Relaxed structures: amorphous Nb0.7Ge0.3O2.35 on 4H-SiC

The learned potential PET-MAD made the insulator by melting and quenching. DFT then relaxed each cell, the stacks only partly.

A cell of the glass alone (Ge9Nb22O73), relaxed in r2SCAN:
104
Lattice="12.9729 0.2814 -0.2379 0.2814 12.1979 0.1014 -0.2379 0.1014 12.6994" pbc="T T T"
O 12.74 3.45 -0.173
O 10.953 10.823 0.032
Nb 9.741 8.915 0.111
Ge 9.492 11.784 0.075
Nb 8.461 2.44 0.22
O 8.44 10.41 0.249
O 3.805 10.473 0.24
Nb 1.661 2.971 0.293
O 3.621 2.314 0.645
O 6.636 1.949 0.756
Nb 2.526 6.41 0.946
O 9.185 0.908 1.114
Nb 2.157 9.998 1.218
O 1.845 4.74 1.344
O 9.771 8.143 1.624
O 8.452 3.641 1.657
O 2.191 8.186 1.703
O 4.01 6.259 2.186
O 1.598 2.334 2.398
O 1.989 10.979 2.609
O 6.027 4.413 2.874
Ge 7.505 3.546 3.118
Ge 4.678 5.334 3.458
O 7.089 1.911 3.595
O 4.122 1.418 3.693
Nb 2.601 2.521 3.863
O 3.395 4.207 3.967
O 8.608 4.262 4.253
Ge 5.68 1.483 4.522
O 5.156 6.419 4.727
O 7.479 8.015 5.363
O 6.202 12.168 5.404
O 1.623 2.222 5.477
O 5.449 2.816 5.661
O 10.074 6.271 5.684
Ge 6.36 6.777 5.919
Nb 9.021 4.771 6.015
O 8.264 10.801 6.007
O 7.275 5.355 6.416
O 9.419 3.018 6.627
Nb 8.533 9.056 6.561
O 10.405 8.762 6.691
O 12.253 2.858 7.021
O 4.517 4.843 7.234
O 12.578 6.816 7.224
Nb 6.749 11.594 7.162
O 5.496 7.488 7.262
Nb 1.283 2.562 7.383
O 2.335 6.865 7.44
Nb 10.774 6.994 7.434
Nb 5.043 2.875 7.508
O 1.157 4.342 7.606
O 5.682 1.074 7.677
O 3.224 2.469 7.697
O 5.237 10.596 7.654
O 10.228 5.03 7.791
O 8.594 7.387 7.84
O 7.439 9.702 8
Nb 10.75 3.04 8.082
Nb 4.033 6.358 8.196
O 10.69 1.099 8.375
Ge 1.119 5.975 8.361
O 8.189 12.145 8.45
O 6.45 3.546 8.592
Nb 5.613 9.096 8.92
O 1.049 1.541 8.965
O 4.047 8.221 9.131
O 8.961 2.562 9.316
Nb 9.29 0.445 9.417
O 2.641 5.466 9.389
O 10.538 7.346 9.363
O 6.846 7.886 9.722
O 11.484 3.524 9.814
Ge 7.655 3.597 9.818
O 5.028 5.769 9.788
Nb 8.555 7.062 9.779
O 0.247 6.142 9.878
O 8.26 5.242 9.982
O 12.774 9.131 10.135
O 10.414 11.072 10.096
O 2.763 11.724 10.338
O 12.893 12.075 10.343
Ge 1.06 0.589 10.43
O 5.457 10.256 10.445
O 4.271 3.1 10.552
Nb 3.811 4.919 10.942
Nb 12.293 7.269 11.023
Nb 12.089 10.502 11.124
O 8.65 0.77 11.298
O 7.051 3.08 11.358
Nb 4.251 11.34 11.385
Ge 11.218 4.067 11.468
O 11.141 5.805 11.522
O 8.751 7.82 11.491
O 4.849 0.656 11.63
O 2.02 4.048 11.602
O 1.301 1.386 11.94
O 11.242 8.707 11.95
O 9.724 3.376 12.076
O 3.222 6.502 12.082
Nb 4.926 2.608 12.386
O 4.888 4.504 12.524
O 0.561 6.896 12.562
O 0.451 10.333 12.756

A cell of the glass alone (Ge9Nb22O73), relaxed in r2SCAN:
104
Lattice="12.7238 -0.3899 0.2012 -0.3899 12.7249 0.0826 0.2012 0.0826 12.9073" pbc="T T T"
O 11.4 6.677 0.267
O 5.832 7.51 0.288
Nb 9.534 7.178 0.543
Ge 6.798 8.949 0.628
Ge 7.799 4.313 0.861
O 6.073 4.682 0.894
O 1.265 7.268 0.892
O 3.328 8.942 1.013
O 8.303 8.418 1.348
Nb 4.004 10.626 1.351
Ge 5.523 6.247 1.45
O 5.884 10.133 1.502
O 2.43 11.817 1.627
O 11.965 2.04 1.655
O 0.326 4.928 1.663
O 3.813 6.194 1.809
Ge 2.681 7.532 1.838
O 8.581 4.215 2.369
O 9.848 6.549 2.36
O 6.468 6.619 2.875
Nb 12.572 3.325 3.106
O 3.957 10.823 3.306
O 1.103 2.317 3.426
Ge 2.541 11.9 3.378
O 2.323 7.96 3.475
O 10.852 3.775 3.732
Nb 9.632 5.291 3.726
O 3.475 0.762 3.817
O 1.188 11.456 4.349
Ge 2.401 1.925 4.508
O 0.543 4.671 4.484
O 4.906 7.898 4.594
O 8.02 5.356 4.732
O 3.444 3.323 4.816
Nb 6.522 6.565 4.778
O 12.18 8.845 4.796
O 10.595 6.38 4.936
Nb 3.209 7.836 5.185
O 2.635 6.077 5.446
O 7.441 7.866 5.619
O 5.309 5.44 5.731
Nb 0.55 10.156 5.703
O 2.222 9.309 5.921
O 1.895 1.517 6.117
O 9.65 9.178 6.063
Nb 3.717 4.473 6.236
Nb 0.558 5.286 6.225
Nb 10.988 7.84 6.269
O 0.046 6.986 6.405
O 0.438 11.797 6.933
O 12.01 1.264 7.009
O 9.37 2.408 7.221
O 11.798 4.014 7.206
O 2.041 4.576 7.242
O 4.036 7.598 7.159
O 12.173 8.997 7.288
Nb 8.299 8.561 7.356
Nb 0.79 0.749 7.477
O 9.744 7.175 7.518
O 7.242 10.173 7.465
O 4.507 3.579 7.631
O 7.064 0.113 7.742
Ge 11.038 2.549 7.751
O 6.778 7.615 8.094
Nb 8.152 1.453 8.372
O 6.892 2.853 8.467
O 9.698 0.162 8.655
Nb 4.969 7.63 8.691
O 2.076 1.416 8.845
Nb 6.229 11.119 8.808
O 5.122 9.463 9.099
O 5.752 5.691 9.166
O 9.001 9.088 9.191
Nb 5.53 3.944 9.329
O 12.449 -0.103 9.376
O 11.114 2.292 9.463
O 1.367 3.974 9.923
O 3.554 6.79 9.856
O 4.954 12.215 9.852
O 7.505 11.105 10.004
Nb 10.839 0.378 10.079
O 3.784 3.823 10.225
O 8.391 1.55 10.327
Nb 2.413 2.371 10.375
Nb 2.289 5.53 10.543
O 0.77 6.607 10.941
Nb 8.972 9.816 10.871
O 6.384 3.497 10.974
O 10.006 11.353 11.033
O 3.751 1.258 11.146
Ge 5.05 0.094 11.36
Ge 7.376 2.212 11.599
O 1.181 2.048 11.821
O 10.982 1.233 11.904
O 9.837 8.454 11.915
O 7.416 9.66 11.975
O 6.388 0.898 12.174
O 2.336 5.189 12.314
O 12.163 4.072 12.437
O 4.325 11.51 12.536
Nb 12.262 2.26 12.73
Nb 0.425 6.144 12.787
O 8.313 2.918 12.888
O 8.733 5.807 12.899

A cell of the glass alone (Ge9Nb22O73), relaxed in r2SCAN:
104
Lattice="12.3267 0.5398 0.0637 0.5398 12.5797 -0.0316 0.0637 -0.0316 12.4384" pbc="T T T"
Nb 6.687 1.534 0.123
O 5.771 3.148 0.542
O 10.186 2.724 0.632
O 10.507 7.775 0.641
O 6.018 12.805 0.576
O 0.588 3.565 0.671
Ge 4.468 6.13 0.68
O 0.924 6.857 1.038
O 3.304 2.439 1.145
Nb 4.392 11.869 1.07
O 2.76 12.641 1.175
Ge 9.187 1.431 1.306
Nb 1.466 1.975 1.354
O 4.259 7.625 1.532
O 7.645 2.065 1.797
Ge 4.634 3.324 1.849
O 4.616 10.241 1.89
O 4.33 5.013 2.013
Nb 11.724 7.543 2.039
O 0.172 1.165 2.443
O 11.057 5.647 2.406
O 10.04 0.531 2.476
O 11.926 9.391 2.614
Nb 3.847 8.782 2.945
O 2.184 9.636 2.975
O 4.754 12.597 3.02
O 1.787 3.022 3.182
O 5.077 2.685 3.427
O 10.473 3.063 3.691
Ge 0.597 9.692 3.717
Nb 11.307 1.077 3.844
O 12.525 11.929 3.927
Nb 10.552 4.839 4.011
O 3.149 7.22 4.108
O 11.526 7.388 4.112
O 8.633 5.088 4.233
O 8.735 7.776 4.188
Nb 4.553 1.138 4.396
O 4.932 8.955 4.405
O 6.051 6.731 4.72
Nb 1.321 2.881 4.936
O 0.181 1.411 5.113
O 12.167 4.668 5.063
O 2.991 1.54 5.183
Nb 10.219 8.081 5.208
O 9.928 0.713 5.29
Nb 7.707 6.35 5.321
O 0.939 9.151 5.341
O 10.685 9.879 5.365
Nb 4.243 7.377 5.563
O 6.29 12.808 5.601
O 10.082 6.196 6.047
O 4.534 5.483 6.187
O 2.225 3.893 6.298
O 8.083 7.925 6.616
O 3.621 8.992 6.583
Ge 12.047 9.807 6.688
O 7.157 5.289 6.807
O 2.576 6.863 6.892
Nb 10.236 12.702 6.942
O 8.823 11.324 6.993
O 11.35 8.143 7.057
Nb 7.061 11.966 7.118
O 6.394 10.206 7.319
O 11.517 11.39 7.305
O 7.9 1.127 7.415
Ge 2.349 5.189 7.441
O 5.462 7.417 7.479
Nb 11.169 6.175 7.723
Ge 6.839 8.525 7.695
O 10.653 4.327 7.806
Nb 5.479 5.26 7.806
O 0.659 5.358 8.021
O 0.975 9.165 7.971
O 10.519 1.44 8.059
O 5.859 3.322 8.121
Nb 2.67 8.541 8.109
O 5.922 0.3 8.642
O 3.658 4.925 8.562
Nb 6.949 2.049 8.848
Ge 10.257 2.979 8.815
O 8.565 3.003 9.249
O 10.417 6.695 9.303
O 7.273 8.44 9.366
O 3.588 9.666 9.357
O 6.234 5.903 9.527
O 2.399 7.248 9.652
O 11.336 3.035 10.176
O 6.611 1.843 10.697
Nb 6.737 7.177 10.772
Ge 4.002 9.527 11.044
O 12.314 7.538 11.061
O 5.348 8.453 11.248
Nb 10.496 6.856 11.329
O 8.558 7.062 11.316
Nb 1.845 7.133 11.43
O 10.847 5.176 11.761
O 2.556 8.815 11.842
O 4.277 11.072 11.751
Nb 11.662 3.24 12.032
O 3.161 5.898 12.014
O 0.534 1.3 12.146
O 8.512 0.649 12.319
O 6.034 6.12 12.265

A cell of the glass alone (Ge9Nb22O73), relaxed in r2SCAN:
104
Lattice="12.0243 0.103 0.2202 0.103 12.0509 0.1543 0.2202 0.1543 11.7879" pbc="T T T"
Ge 2.83 5.418 0.2
O 6.771 7.323 0.321
O 3.038 11.304 0.378
O 9.102 11.823 0.402
O 2.661 3.72 0.478
Ge 4.032 2.606 0.6
O 4.599 9.052 0.586
O 7.316 10.088 0.564
Nb 8.078 1.223 0.83
O 11.577 7.554 0.818
O 9.908 4.995 1.149
O 1.686 6.374 1.12
Ge 6.227 8.876 1.112
Nb 6.029 5.384 1.2
O 5.305 3.639 1.297
O 3.634 1.478 1.857
Ge 3.255 11.856 1.982
O 7.52 5.629 2.538
O 5.052 6.403 2.519
Nb 0.324 7.41 2.473
O 1.584 11.634 2.591
O 7.74 1.315 2.7
O 6.526 8.592 2.804
Nb 9.358 5.335 2.933
O 1.812 8.556 2.915
O 4.331 10.871 2.949
O 11.493 9.18 2.981
O 10.405 6.766 3.154
Nb 0.896 10.168 3.51
O 10.045 3.729 3.711
O 0.669 6.357 4.007
Nb 5.678 7.42 4.066
O 7.069 3.412 4.225
Nb 7.653 1.632 4.61
O 3.582 0.514 4.671
O 4.411 8.58 4.677
Nb 3.938 10.521 4.839
O 11.572 10.957 4.867
O 8.875 12.045 4.928
O 9.571 9.042 4.951
O 2.128 10.201 5.029
O 8.76 5.351 5.135
O 5.739 5.734 5.087
Ge 7.079 4.703 5.405
O 7.085 7.887 5.366
Ge 10.048 3.968 5.519
O 2.774 5.273 5.465
O 6.207 1.148 5.558
O 11.773 4.365 5.648
Nb 1.017 5.679 5.791
Nb 9.92 10.82 5.793
O 8.979 2.497 5.922
O 1.359 7.557 6.336
Nb 4.163 1.008 6.357
Nb 8.571 8.362 6.364
O 4.751 10.969 6.398
O 4.029 2.916 6.592
O 7.034 4.048 7.01
O 8.315 10.05 6.954
O 2.462 0.573 7.115
O 10.685 8.991 7.147
O 10.566 11.838 7.219
O 9.864 4.293 7.334
Nb 3.457 4.626 7.31
O 1.688 4.681 7.607
O 11.532 6.395 7.608
O 4.071 6.587 7.572
Nb 0.282 8.443 7.574
O 8.834 6.996 7.75
O 1.049 10.141 7.68
Nb 8.288 3 8.111
O 4.929 0.775 8.219
Ge 1.71 11.616 8.389
Nb 10.068 5.766 8.542
Ge 10.625 0.305 8.714
O 9.626 1.734 8.73
O 0.279 0.53 8.852
O 6.92 2.241 9.051
O 4.129 4.662 9.095
O 8.579 4.326 9.384
Nb 4.48 6.628 9.369
O 6.375 6.744 9.447
O 0.268 7.93 9.428
O 2.78 10.977 9.572
Nb 5.707 0.896 9.849
O 4.075 8.399 9.842
O 7.603 11.894 9.774
O 10.245 11.002 9.874
O 8.06 9.038 9.99
O 10.943 4.954 10.133
O 2.478 6.286 10.441
O 9.2 6.586 10.364
Ge 7.66 7.404 10.43
O 5.327 11.139 10.487
Nb 8.541 10.735 10.734
O 4.475 2.013 10.825
Nb 3.826 10.106 10.924
Nb 1.104 7.629 11.107
Nb 9.453 4.607 11.273
O 2.008 9.102 11.48
O 4.741 5.983 11.672
O 6.726 1.275 11.791
O 9.296 2.788 11.808
O 7.611 5.03 11.76

A cell of the glass alone (Ge9Nb22O73), relaxed in r2SCAN:
104
Lattice="13.1475 0.395 0.0807 0.395 12.877 0.0607 0.0807 0.0607 13.051" pbc="T T T"
O 5.982 4.185 0.264
O 1.09 11.152 0.261
Nb 10.018 3.794 0.518
O 11.294 2.442 0.605
O 1.208 3.897 0.719
O 4.703 1.363 0.82
Nb 13.212 2.768 0.979
O 3.479 5.49 1.036
Nb 0.808 9.042 0.976
O 0.945 0.81 1.315
O 1.623 7.372 1.334
O 12.275 9.29 1.26
O 3.512 11.97 1.633
Nb 5.092 5.007 1.683
O 10.531 5.079 1.653
Nb 1.555 5.512 1.74
O 8.893 3.025 1.972
O 6.441 11.93 2.035
Ge 4.936 12.892 1.992
O 12.88 6.084 2.258
Nb 1.702 11.913 2.252
O 1.527 10.076 2.504
O 12.604 3.382 2.609
O 6.042 6.371 2.564
O 8.923 8.369 2.575
O 12.905 12.499 3.016
O 5.052 4.159 3.294
O 7.559 1.242 3.402
Nb 11.728 5.077 3.411
O 2.1 5.157 3.424
O 4.758 0.523 3.584
Nb 7.042 12.609 3.737
Nb 8.882 2.781 3.826
O 10.361 1.361 4.018
O 10.805 6.637 4.018
O 2.269 12.422 4.015
Nb 9.266 7.717 4.106
O 8.522 11.398 4.1
O 10.264 3.97 4.158
Nb 6.319 5.528 4.331
O 7.502 4.071 4.35
Nb 12.018 13.008 4.516
O 2.603 2.843 4.648
O 7.68 6.796 4.693
O 13.019 4.929 4.76
Nb 1.691 4.435 5.308
O 9.713 9.107 5.342
Ge 9.506 10.815 5.4
O 11.071 11.597 5.388
O 13.056 0.612 5.548
O 6.52 12.308 5.603
O 5.108 5.937 5.655
O 8.424 2.046 5.792
O 2.297 6.133 5.843
Ge 3.863 2.51 5.855
Nb 2.233 12.54 5.916
O 5.581 2.318 5.992
O 2.995 10.821 6.139
O 3.093 0.931 6.366
O 3.44 4.027 6.67
O 5.654 10.175 6.893
O 8.66 11.087 6.941
O 0.787 4.022 6.993
Nb 7.219 2.201 7.102
Nb 3.721 6.232 7.143
O 3.718 8.137 7.221
Ge 3.983 9.871 7.283
Nb 6.892 11.621 7.283
O 1.379 12.317 7.701
O 7.14 4.003 7.754
O 6.655 0.526 7.857
O 5.125 5.814 8.41
O 8.75 2.008 8.518
O 2.467 5.714 8.522
Ge 1.394 4.331 8.589
O 3.637 10.569 8.837
O 5.035 2.893 8.909
O 11.679 3.059 8.891
Ge 5.946 4.412 8.962
O 11.705 12.986 9.121
O 2.115 2.818 9.174
O 6.234 11.285 9.202
O 3.666 0.479 9.268
Nb 10.402 1.807 9.293
Nb 13.514 12.414 9.288
Ge 3.629 2.201 9.689
O 13.305 4.979 9.886
O 0.562 10.319 9.859
Nb 4.68 11.746 10.053
O 6.578 4.707 10.553
O 1.213 12.616 10.705
Nb 12.165 3.755 10.823
O 10.514 2.304 11.028
O 3.851 2.313 11.418
O 3.477 10.851 11.396
Nb 1.658 10.725 11.558
O 5.481 12.611 11.588
O 6.676 2.034 11.733
O 13.284 2.842 11.912
Ge 7.005 3.739 11.939
O 11.219 4.744 12.004
O 1.32 8.984 12.078
Ge 5.121 1.345 12.171
O 8.62 4.09 12.363

A cell of the glass alone (Ge9Nb22O73), relaxed in r2SCAN:
104
Lattice="12.2409 0.0541 -0.2392 0.0541 12.1355 0.0924 -0.2392 0.0924 12.0092" pbc="T T T"
Nb 6.538 9.383 -0.013
O 4.96 3.179 0.225
O 0.059 1.25 0.448
Nb 10.218 10.348 0.513
Ge 4.204 1.525 0.666
O 6.188 5.547 0.716
O 8.429 10.018 0.667
O 9.15 6.401 0.79
O 2.577 9.241 0.996
O 2.681 2.243 1.205
O 5.311 10.287 1.161
O 7.851 3.036 1.338
O 3.257 12.063 1.26
O 11.081 8.917 1.534
Nb 7.461 6.585 1.569
Nb 1.397 0.911 1.701
Ge 3.683 10.389 1.742
O 5.516 1.196 1.814
O 6.743 8.242 1.752
O 10.295 11.487 2.176
Ge 6.617 2.406 2.443
O 1.222 11.315 2.514
O 5.707 3.756 3.129
Ge 11.244 8.444 3.189
O 0.943 1.678 3.324
O 7.607 5.77 3.289
O 10.888 6.765 3.423
O 3.375 10.171 3.448
O 7.661 1.684 3.662
O 11.699 4.005 3.801
O 0.713 8.637 3.911
Nb 10.407 11.51 4.025
O 10.285 9.542 4.132
Nb 1.566 10.266 4.167
Ge 6.49 4.825 4.31
O 10.437 1.479 4.379
O -0.038 11.298 4.691
Nb 0.042 2.434 4.849
Nb 10.801 5.513 4.873
Nb 8.644 2.416 5.135
O 9.619 4.084 5.216
O 5.612 6.057 5.166
O 8.931 11.493 5.209
O 7.169 3.664 5.417
O 5.333 8.967 5.6
O 1.453 3.403 5.689
O 2.127 10.406 5.942
O 9.84 6.827 5.998
O 4.312 11.815 6.033
O 1.217 0.88 6.093
O -0.038 5.457 6.22
O 8.511 1.447 6.648
O 11.585 2.583 6.564
Nb 5.723 7.347 6.614
Nb 5.334 10.435 6.814
O 7.48 7.424 6.976
O 7.017 11.066 7.048
Nb 2.583 12.029 7.003
Nb 9.009 11.567 7.151
O 10.834 12.056 7.181
Nb 0.909 4.016 7.437
O 9.367 9.626 7.37
Nb 9.432 7.778 7.534
O 3.436 1.461 7.791
O 2.447 5.012 7.776
O 4.784 6.292 7.823
Nb -0.081 1.076 8.057
O 5.269 8.901 8.098
O 11.198 7.578 8.309
O 3.932 10.873 8.304
O 11.924 4.913 8.495
O 1.293 11.892 8.467
O 1.169 2.53 8.554
O 6.053 0.83 8.875
O 2.896 8.012 8.851
O 8.696 12.041 9.004
Nb 3.241 6.207 9.073
O 8.735 7.021 9.175
Nb 4.479 1.722 9.268
Ge 3.891 9.419 9.382
O 11.278 1.315 9.474
O 4.833 3.5 9.54
Nb 12.038 6.436 9.596
Ge 7.298 0.158 9.959
O 1.668 5.897 10.111
O 2.452 10.153 10.307
O 4.411 5.944 10.531
O 6.709 10.835 10.696
O 7.309 4.148 10.797
O 10.716 6.139 10.837
O 4.857 9.018 10.82
O 0.474 8.015 10.874
O 3.936 1.102 10.955
Nb 9.104 7.341 11.005
O 9.85 8.973 11.032
Ge 10.709 1.311 11.106
O 7.224 1.358 11.227
Nb 5.48 4.545 11.208
O 9.766 2.771 11.389
O 7.251 7.832 11.401
Nb 1.176 9.554 11.506
O 9.732 12.099 11.531
Ge 8.06 2.814 11.692
O 11.98 10.691 11.654
